Relaxed point defects in Cu9Be5AgSi5Te20 (I-4)

Each is one defect in a periodic cell, named by the atoms that it adds and removes. Nearby atoms may have rearranged, and its site needn't be the most stable one. Unless it was free, the lattice is the bulk crystal's, which may come from another functional.

One interstitial H atom (Ag2Be10Cu18HSi10Te40, charge +1), loosely relaxed in r2SCAN+rVV10:
81
Lattice="0 0 11.5983 13.1377 0 0 0 13.1377 0" pbc="T T T"
Cu 13.13 0.022 0.002
Si 3.877 1.236 0.028
Si 9.241 11.917 0.032
Cu 7.904 2.657 0.1
Cu 5.223 10.478 0.105
Te 0.74 4.478 1.24
Te 12.377 8.745 1.236
Te 4.603 5.789 1.416
Te 8.509 7.343 1.409
Te 5.871 1.97 1.529
Te 9.94 3.306 1.504
Te 3.188 9.818 1.507
Te 7.255 11.171 1.534
Te 1.944 0.589 1.554
Te 11.186 12.551 1.552
H 0.084 7.45 2.048
Cu 9.068 5.313 2.791
Cu 3.991 7.794 2.829
Be 6.568 0.004 2.878
Be 10.498 1.346 2.868
Cu 1.216 2.618 2.902
Be 5.197 3.917 2.907
Be 7.922 9.21 2.903
Cu 11.909 10.552 2.948
Be 2.645 11.799 2.857
Ag 0.114 6.035 3.29
Te 8.529 0.694 4.23
Te 7.105 4.623 4.223
Te 5.99 8.518 4.209
Te 4.604 12.457 4.225
Te 12.36 1.976 4.332
Te 3.229 3.391 4.263
Te 9.884 9.762 4.258
Te 0.781 11.185 4.345
Te 10.908 5.826 4.457
Te 2.116 7.331 4.458
Cu 3.886 1.349 5.647
Si 7.779 2.682 5.73
Si 5.346 10.46 5.727
Cu 9.233 11.802 5.655
Si 13.126 0.011 5.78
Si 2.7 5.342 5.849
Cu 6.548 6.579 5.786
Cu 11.769 3.907 5.903
Si 10.426 7.824 5.853
Cu 1.342 9.255 5.917
Te 5.821 2.064 7.123
Te 7.301 11.069 7.126
Te 1.955 0.771 7.216
Te 11.167 12.368 7.221
Te 9.737 3.224 7.305
Te 0.68 4.603 7.322
Te 12.448 8.54 7.328
Te 3.39 9.91 7.297
Te 4.627 5.993 7.364
Te 8.493 7.149 7.354
Be 9.196 5.203 8.636
Be 3.951 7.945 8.634
Cu 2.589 11.919 8.65
Ag 6.555 0.001 8.671
Cu 10.541 1.22 8.655
Be 1.356 2.642 8.699
Cu 5.349 3.973 8.706
Be 13.133 6.566 8.665
Cu 7.802 9.165 8.716
Be 11.777 10.498 8.694
Te 12.559 1.94 10.002
Te 3.33 3.181 10.035
Te 11.16 5.871 10.001
Te 1.98 7.264 10
Te 0.56 11.229 10.003
Te 7.341 4.599 10.135
Te 5.795 8.548 10.131
Te 9.82 9.953 10.069
Te 8.63 0.725 10.22
Te 4.492 12.413 10.235
Cu 2.7 5.234 11.414
Cu 10.446 7.879 11.434
Si 1.314 9.297 11.45
Si 11.868 3.865 11.509
Si 6.554 6.567 11.557

One interstitial H atom (Ag2Be10Cu18HSi10Te40, charge -1), loosely relaxed in r2SCAN+rVV10:
81
Lattice="0 0 11.5983 13.1377 0 0 0 13.1377 0" pbc="T T T"
Si 3.889 1.218 0.023
Si 9.275 11.901 0.037
Cu 7.935 2.652 0.105
Cu 5.253 10.446 0.105
Si 1.001 9.943 0.449
Te 0.752 4.465 1.301
H 0.688 11.143 1.283
Te 4.587 5.755 1.407
Te 8.532 7.321 1.418
Te 12.339 8.525 1.382
Te 1.971 0.549 1.541
Te 5.899 1.943 1.526
Te 9.967 3.312 1.508
Te 7.278 11.149 1.536
Te 3.289 9.781 1.584
Te 11.212 12.526 1.562
Be 10.52 1.334 2.845
Cu 1.229 2.561 2.892
Be 5.218 3.902 2.894
Cu 9.16 5.328 2.857
Ag 0.04 6.483 2.919
Cu 4.015 7.721 2.896
Be 7.938 9.183 2.92
Be 2.734 11.754 2.89
Be 6.586 13.117 2.887
Cu 11.844 10.453 2.957
Te 8.55 0.68 4.231
Te 3.246 3.368 4.248
Te 7.14 4.608 4.207
Te 6.016 8.493 4.238
Te 12.375 1.949 4.329
Te 9.845 9.746 4.325
Te 0.776 11.154 4.325
Te 4.638 12.47 4.277
Te 11.061 5.826 4.442
Te 2.085 7.281 4.45
Cu 3.899 1.365 5.683
Si 7.79 2.673 5.73
Cu 9.189 11.797 5.699
Si 2.697 5.313 5.839
Cu 6.576 6.535 5.798
Si 5.331 10.427 5.754
Si 0.001 13.109 5.769
Cu 11.795 3.881 5.904
Si 10.459 7.781 5.852
Cu 1.35 9.234 5.908
Te 5.846 2.062 7.15
Te 1.957 0.765 7.215
Te 7.274 11.04 7.169
Te 11.167 12.354 7.216
Te 9.751 3.223 7.293
Te 0.695 4.572 7.316
Te 4.631 5.971 7.344
Te 12.46 8.503 7.335
Te 3.389 9.849 7.321
Te 8.524 7.105 7.357
Cu 10.551 1.22 8.643
Cu 2.612 11.901 8.614
Be 1.373 2.64 8.7
Cu 5.349 3.975 8.724
Be 9.234 5.186 8.669
Be 0.12 6.55 8.715
Be 3.839 7.829 8.707
Cu 7.793 9.111 8.72
Be 11.775 10.467 8.682
Ag 6.554 13.128 8.704
Te 0.542 11.248 9.918
Te 12.554 1.99 9.995
Te 11.196 5.887 10
Te 3.334 3.178 10.058
Te 7.354 4.594 10.149
Te 1.921 7.358 10.081
Te 5.778 8.495 10.127
Te 9.81 9.946 10.053
Te 8.652 0.714 10.227
Te 4.488 12.378 10.242
Cu 2.635 5.275 11.382
Cu 10.451 7.9 11.422
Cu 13.115 0.05 11.534
Si 11.908 3.907 11.523
Si 6.555 6.554 11.588

One interstitial H atom (Ag2Be10Cu18HSi10Te40, atomic moments summing to 0.6 μB), loosely relaxed in r2SCAN+rVV10:
81
Lattice="0 0 11.5983 13.1377 0 0 0 13.1377 0" pbc="T T T"
Cu 13.127 0.04 0.007
Si 3.869 1.209 0.017
Si 9.242 11.918 0.039
Cu 7.908 2.657 0.105
Cu 5.211 10.455 0.13
Te 0.737 4.49 1.247
Te 12.389 8.786 1.203
Te 4.583 5.799 1.415
Te 8.513 7.349 1.402
Te 5.864 1.964 1.517
Te 9.947 3.313 1.501
Te 7.249 11.174 1.534
Te 1.95 0.579 1.562
Te 11.186 12.561 1.557
Te 3.259 9.878 1.657
H 0.091 7.51 2.023
Cu 9.067 5.32 2.786
Be 6.562 0.008 2.88
Be 10.498 1.352 2.86
Cu 1.227 2.618 2.894
Be 5.192 3.919 2.889
Cu 4.028 7.796 2.877
Be 7.931 9.216 2.903
Cu 11.914 10.557 2.947
Be 2.697 11.831 2.927
Ag 0.105 6.07 3.277
Te 8.526 0.709 4.217
Te 7.108 4.609 4.207
Te 6.034 8.508 4.242
Te 12.361 1.97 4.317
Te 3.235 3.394 4.255
Te 9.885 9.771 4.26
Te 4.632 12.506 4.283
Te 10.904 5.84 4.449
Te 0.787 11.193 4.351
Te 2.123 7.326 4.463
Cu 9.199 11.813 5.63
Cu 3.888 1.392 5.684
Si 7.773 2.681 5.734
Si 5.342 10.457 5.738
Si 13.114 0.007 5.781
Si 2.7 5.334 5.85
Cu 6.616 6.556 5.787
Cu 11.729 3.893 5.872
Si 10.43 7.834 5.854
Cu 1.335 9.252 5.919
Te 7.295 11.073 7.135
Te 1.947 0.77 7.213
Te 5.835 2.067 7.154
Te 11.133 12.37 7.195
Te 9.728 3.224 7.309
Te 0.654 4.549 7.267
Te 4.665 5.974 7.326
Te 12.441 8.537 7.332
Te 3.384 9.889 7.307
Te 8.512 7.156 7.381
Be 0.005 6.509 8.608
Be 3.922 7.881 8.614
Cu 2.555 11.902 8.637
Cu 10.543 1.218 8.653
Be 1.351 2.638 8.691
Cu 5.348 3.978 8.723
Be 9.204 5.203 8.653
Cu 7.772 9.169 8.729
Be 11.76 10.52 8.688
Ag 6.534 13.123 8.701
Te 1.967 7.133 9.884
Te 12.555 1.949 10.005
Te 3.329 3.161 10.035
Te 11.169 5.876 9.995
Te 0.502 11.264 9.986
Te 7.34 4.606 10.148
Te 5.755 8.537 10.13
Te 9.803 9.958 10.067
Te 8.63 0.725 10.222
Te 4.464 12.372 10.236
Cu 2.692 5.212 11.396
Cu 10.458 7.888 11.426
Si 1.408 9.309 11.427
Si 11.875 3.879 11.504
Si 6.542 6.576 11.566
